Relaxed point defects in La2Ti2O7 (Cmc21)

Each is one defect in a periodic cell, named by the atoms that it adds and removes. Nearby atoms may have rearranged, and its site needn't be the most stable one. Unless it was free, the lattice is the bulk crystal's, which may come from another functional.

Al in place of one Ti atom (AlLa16O56Ti15, charge +2, atomic moments summing to 0.9 μB), loosely relaxed in r2SCAN:
88
Lattice="7.8163 0 5.5821 -7.8163 0 5.5821 1.9541 -12.7967 0" pbc="T T T"
O 0.236 -7.183 1.027
O 0.219 -12.56 1.324
O 3.638 -12.591 1.35
O 3.519 -9.852 1.652
O 0.324 -9.846 1.653
O -1.896 -2.389 1.652
O 1.829 -2.443 1.775
La -1.927 -7.525 2.322
Ti -1.884 -4.127 2.506
O 3.873 -4.055 2.563
La 1.951 -7.877 2.687
La -0.051 -1.205 2.739
Ti -0.012 -11.258 2.759
Ti 3.86 -11.249 2.766
La 3.884 -1.328 2.791
O -0.043 -3.858 2.934
Al 1.746 -3.901 2.935
O 1.927 -11.567 3.182
O -1.942 -5.565 3.728
O 1.935 -5.55 3.681
O 5.825 -5.488 3.803
O -3.766 -7.6 3.91
O -0.132 -7.611 3.973
O 4.01 -7.543 3.967
O -5.682 -0.306 4.11
O -2.206 -0.237 4.1
O 2.138 -0.213 4.121
O 5.636 -0.201 4.112
O 5.435 -2.9 4.314
O -2.308 -2.929 4.393
O 2.205 -2.938 4.419
O -3.793 -10.431 4.494
O -0.16 -10.423 4.505
O 4.037 -10.385 4.487
O 7.664 -10.395 4.484
O -5.548 -3.051 4.516
La -3.825 -5.205 4.946
La 0.002 -5.388 5.107
La 7.79 -5.331 5.067
O 1.953 -8.837 5.216
La 3.86 -5.203 5.249
Ti -3.94 -8.618 5.397
Ti 3.908 -8.623 5.42
Ti 7.819 -8.642 5.406
O -0.025 -1.373 5.362
Ti -0.07 -8.691 5.455
Ti 5.807 -1.552 5.488
Ti -1.992 -1.545 5.512
La -1.995 -11.563 5.563
La 5.85 -11.508 5.59
La -5.877 -11.343 5.588
La 1.937 -11.328 5.609
Ti -5.871 -1.622 5.566
Ti 1.935 -1.499 5.559
O -1.994 -8.892 5.85
O 5.876 -8.86 5.83
O 3.879 -1.195 5.922
O -3.942 -1.219 5.95
O -4.115 -7.174 6.584
O 3.81 -7.204 6.648
O 5.966 -5.237 6.645
O 1.851 -5.14 6.603
O 0.067 -7.278 6.665
O -1.895 -5.214 6.697
O 0.199 -12.582 6.915
O 3.659 -12.585 6.896
O 0.356 -9.883 7.22
O 3.557 -9.87 7.234
O -4.775 -4.572 7.2
O -1.895 -2.394 7.272
O 1.845 -2.395 7.298
La -2.019 -7.453 7.908
O -1.979 -11.458 8.129
O 5.84 -11.441 8.14
Ti 1.991 -4.2 8.099
Ti -1.756 -4.102 8.133
O 3.9 -4.04 8.087
La 1.944 -7.861 8.156
Ti -0.003 -11.27 8.342
La 0.005 -1.23 8.347
Ti 3.88 -11.265 8.351
La 3.888 -1.477 8.381
O 0.03 -3.889 8.55
O 1.941 -11.597 8.742
O 1.964 -5.668 9.344
O -0.162 -7.547 9.534
O 1.944 -8.877 10.695
O -0.037 -1.448 10.928
